Relaxed surfaces of Co5Ir3P4 (P-43m)

Miller indices refer to the conventional cell with roughly a = 5.3 Å. A slab's termination, or an adsorbate's site, needn't be the most stable one. Unless it was free, the lattice is the bulk crystal's, which may come from another functional.

A (111) slab (15 Co, 9 Ir and 12 P atoms), relaxed in RPBE with the first 20 atoms held:
36
Lattice="7.5933 0 0 3.7966 6.576 0 0 0 22.0698" pbc="T T F"
Co 0 0 6.025
Co 3.797 0.076 6.042
Co 1.964 3.25 6.042
Co 5.629 3.25 6.042
P 1.944 1.122 6.706
P 5.649 1.122 6.706
P 3.797 4.331 6.706
P 7.593 4.384 6.655
Co 3.797 2.192 7.496
Ir 7.593 2.196 7.458
Ir 5.699 5.478 7.458
Ir 9.488 5.478 7.458
Co 1.898 1.096 9.01
Co 5.695 1.096 9.01
Co 3.797 4.384 9.01
Co 7.593 4.384 9.01
P 3.797 2.192 9.729
P 7.593 2.139 9.804
P 5.649 5.506 9.804
P 9.537 5.506 9.804
Co 0 0 10.549
Ir 3.797 0.002 10.569
Ir 1.9 3.287 10.569
Ir 5.693 3.287 10.569
Co 3.797 2.192 12.121
Co 7.593 2.176 12.094
Co 5.681 5.488 12.094
Co 9.506 5.488 12.094
P 0 0 12.806
P 5.722 3.303 12.906
P 9.465 3.303 12.906
P 7.593 6.545 12.906
Co 7.593 4.384 13.458
Ir 1.888 1.09 13.62
Ir 5.705 1.09 13.62
Ir 3.797 4.396 13.62

A (111) slab with N added as an adsorbate (15 Co, 9 Ir, 1 N and 12 P atoms), relaxed in RPBE with the first 20 atoms held:
37
Lattice="7.5933 0 0 3.7966 6.576 0 0 0 22.0698" pbc="T T F"
Ir 1.891 1.092 5.954
Ir 5.703 1.092 5.954
Ir 3.797 4.393 5.954
Co 7.593 4.384 6.115
P 5.722 3.304 6.671
P 9.465 3.304 6.671
P 7.593 6.545 6.671
P 0 0 6.758
Co 3.797 2.192 7.455
Co 7.593 2.177 7.477
Co 5.682 5.487 7.477
Co 9.505 5.487 7.477
Co 0 0 9.01
Ir 3.797 0 9.01
Ir 1.898 3.288 9.01
Ir 5.695 3.288 9.01
P 7.593 2.139 9.766
P 3.797 2.192 9.841
P 5.649 5.506 9.766
P 9.537 5.506 9.766
Co 1.847 1.066 10.533
Co 5.717 1.098 10.59
Co 3.809 4.403 10.59
Co 7.614 4.396 10.566
Co 3.723 2.149 11.954
Ir 7.548 2.297 12.192
Ir 5.763 5.388 12.192
Ir 9.515 5.493 12.174
P 1.834 1.059 12.744
P 5.684 1.133 12.885
P 3.823 4.356 12.885
P 7.703 4.448 12.95
Co 0.034 0.02 13.524
Co 3.722 0.327 13.692
Co 2.144 3.06 13.692
Co 4.576 2.642 14.124
N 3.142 1.814 14.665

A (111) slab with N added as an adsorbate (15 Co, 9 Ir, 1 N and 12 P atoms), relaxed in RPBE with the first 20 atoms held:
37
Lattice="7.5933 0 0 3.7966 6.576 0 0 0 22.0698" pbc="T T F"
Ir 1.891 1.092 5.954
Ir 5.703 1.092 5.954
Ir 3.797 4.393 5.954
Co 7.593 4.384 6.115
P 5.722 3.304 6.671
P 9.465 3.304 6.671
P 7.593 6.545 6.671
P 0 0 6.758
Co 3.797 2.192 7.455
Co 7.593 2.177 7.477
Co 5.682 5.487 7.477
Co 9.505 5.487 7.477
Co 0 0 9.01
Ir 3.797 0 9.01
Ir 1.898 3.288 9.01
Ir 5.695 3.288 9.01
P 7.593 2.139 9.766
P 3.797 2.192 9.841
P 5.649 5.506 9.766
P 9.537 5.506 9.766
Co 1.884 1.088 10.469
Co 5.695 1.061 10.593
Co 3.766 4.401 10.593
Co 7.632 4.406 10.589
Co 3.82 2.205 12.059
Ir 7.578 2.2 12.098
Ir 5.695 5.462 12.098
Ir 9.503 5.486 12.315
P 1.975 1.14 12.599
P 5.639 1.126 12.93
P 3.795 4.321 12.93
P 7.585 4.379 12.956
Co 5.641 3.257 13.522
Co 0.25 0.144 13.696
Co 3.64 0.184 13.663
Co 1.979 3.06 13.663
N 1.921 1.109 14.353

A (111) slab (15 Co, 9 Ir and 12 P atoms), relaxed in RPBE with the first 20 atoms held:
36
Lattice="7.5933 0 0 3.7966 6.576 0 0 0 22.0698" pbc="T T F"
Ir 1.891 1.092 5.954
Ir 5.703 1.092 5.954
Ir 3.797 4.393 5.954
Co 7.593 4.384 6.115
P 5.722 3.304 6.671
P 9.465 3.304 6.671
P 7.593 6.545 6.671
P 0 0 6.758
Co 3.797 2.192 7.455
Co 7.593 2.177 7.477
Co 5.682 5.487 7.477
Co 9.505 5.487 7.477
Co 0 0 9.01
Ir 3.797 0 9.01
Ir 1.898 3.288 9.01
Ir 5.695 3.288 9.01
P 7.593 2.139 9.766
P 3.797 2.192 9.841
P 5.649 5.506 9.766
P 9.537 5.506 9.766
Co 1.896 1.095 10.565
Co 5.696 1.095 10.565
Co 3.796 4.386 10.565
Co 7.593 4.384 10.56
Co 3.796 2.192 12.075
Ir 7.592 2.196 12.116
Ir 5.698 5.477 12.116
Ir 9.488 5.478 12.115
P 1.943 1.122 12.866
P 5.649 1.122 12.866
P 3.796 4.331 12.866
P 7.593 4.384 12.918
Co 0 0 13.549
Co 3.796 0.077 13.531
Co 1.965 3.249 13.531
Co 5.626 3.248 13.532

A (111) slab with O added as an adsorbate (15 Co, 9 Ir, 1 O and 12 P atoms), relaxed in RPBE with the first 20 atoms held:
37
Lattice="7.5933 0 0 3.7966 6.576 0 0 0 22.0698" pbc="T T F"
Ir 1.891 1.092 5.954
Ir 5.703 1.092 5.954
Ir 3.797 4.393 5.954
Co 7.593 4.384 6.115
P 5.722 3.304 6.671
P 9.465 3.304 6.671
P 7.593 6.545 6.671
P 0 0 6.758
Co 3.797 2.192 7.455
Co 7.593 2.177 7.477
Co 5.682 5.487 7.477
Co 9.505 5.487 7.477
Co 0 0 9.01
Ir 3.797 0 9.01
Ir 1.898 3.288 9.01
Ir 5.695 3.288 9.01
P 7.593 2.139 9.766
P 3.797 2.192 9.841
P 5.649 5.506 9.766
P 9.537 5.506 9.766
Co 7.599 4.387 10.479
Co 1.883 1.087 10.573
Co 5.716 1.077 10.57
Co 3.791 4.412 10.57
Co 3.817 2.204 12.039
Ir 7.585 2.304 12.116
Ir 5.787 5.417 12.116
Ir 9.377 5.414 12.166
P 1.89 1.091 12.834
P 5.677 1.108 12.836
P 3.798 4.362 12.836
P 7.584 4.378 13.205
Co 11.385 6.573 13.471
Co 3.778 0.233 13.557
Co 2.091 3.155 13.557
Co 5.547 3.203 13.617
O 7.074 4.084 14.697

A (111) slab with O added as an adsorbate (15 Co, 9 Ir, 1 O and 12 P atoms), relaxed in RPBE with the first 20 atoms held:
37
Lattice="7.5933 0 0 3.7966 6.576 0 0 0 22.0698" pbc="T T F"
Ir 1.891 1.092 5.954
Ir 5.703 1.092 5.954
Ir 3.797 4.393 5.954
Co 7.593 4.384 6.115
P 5.722 3.304 6.671
P 9.465 3.304 6.671
P 7.593 6.545 6.671
P 0 0 6.758
Co 3.797 2.192 7.455
Co 7.593 2.177 7.477
Co 5.682 5.487 7.477
Co 9.505 5.487 7.477
Co 0 0 9.01
Ir 3.797 0 9.01
Ir 1.898 3.288 9.01
Ir 5.695 3.288 9.01
P 7.593 2.139 9.766
P 3.797 2.192 9.841
P 5.649 5.506 9.766
P 9.537 5.506 9.766
Co 7.594 4.384 10.464
Co 1.872 1.083 10.569
Co 5.722 1.08 10.569
Co 3.795 4.413 10.569
Co 3.799 2.191 12.02
Ir 7.591 2.338 12.147
Ir 5.814 5.411 12.137
Ir 9.364 5.409 12.147
P 1.898 1.097 12.829
P 5.689 1.1 12.832
P 3.795 4.384 12.829
P 7.587 4.387 13.26
Co 7.591 0.001 13.462
Co 3.791 0.255 13.577
Co 2.123 3.158 13.571
Co 5.472 3.166 13.577
O 7.534 4.418 14.82

A (111) slab with O added as an adsorbate (15 Co, 9 Ir, 1 O and 12 P atoms), relaxed in RPBE with the first 20 atoms held:
37
Lattice="7.5933 0 0 3.7966 6.576 0 0 0 22.0698" pbc="T T F"
Ir 1.891 1.092 5.954
Ir 5.703 1.092 5.954
Ir 3.797 4.393 5.954
Co 7.593 4.384 6.115
P 5.722 3.304 6.671
P 9.465 3.304 6.671
P 7.593 6.545 6.671
P 0 0 6.758
Co 3.797 2.192 7.455
Co 7.593 2.177 7.477
Co 5.682 5.487 7.477
Co 9.505 5.487 7.477
Co 0 0 9.01
Ir 3.797 0 9.01
Ir 1.898 3.288 9.01
Ir 5.695 3.288 9.01
P 7.593 2.139 9.766
P 3.797 2.192 9.841
P 5.649 5.506 9.766
P 9.537 5.506 9.766
Co 3.797 4.392 10.535
Co 1.893 1.088 10.567
Co 5.7 1.088 10.567
Co 7.593 4.404 10.562
Co 3.797 2.211 12.048
Ir 7.593 2.23 12.122
Ir 5.669 5.452 12.127
Ir 9.518 5.452 12.127
P 1.946 1.114 12.857
P 5.647 1.114 12.857
P 3.797 4.359 12.885
P 7.593 4.391 12.93
Co 3.797 0.054 13.497
Co 7.593 0.104 13.563
Co 1.969 3.199 13.595
Co 5.624 3.199 13.595
O 3.797 3.948 14.489
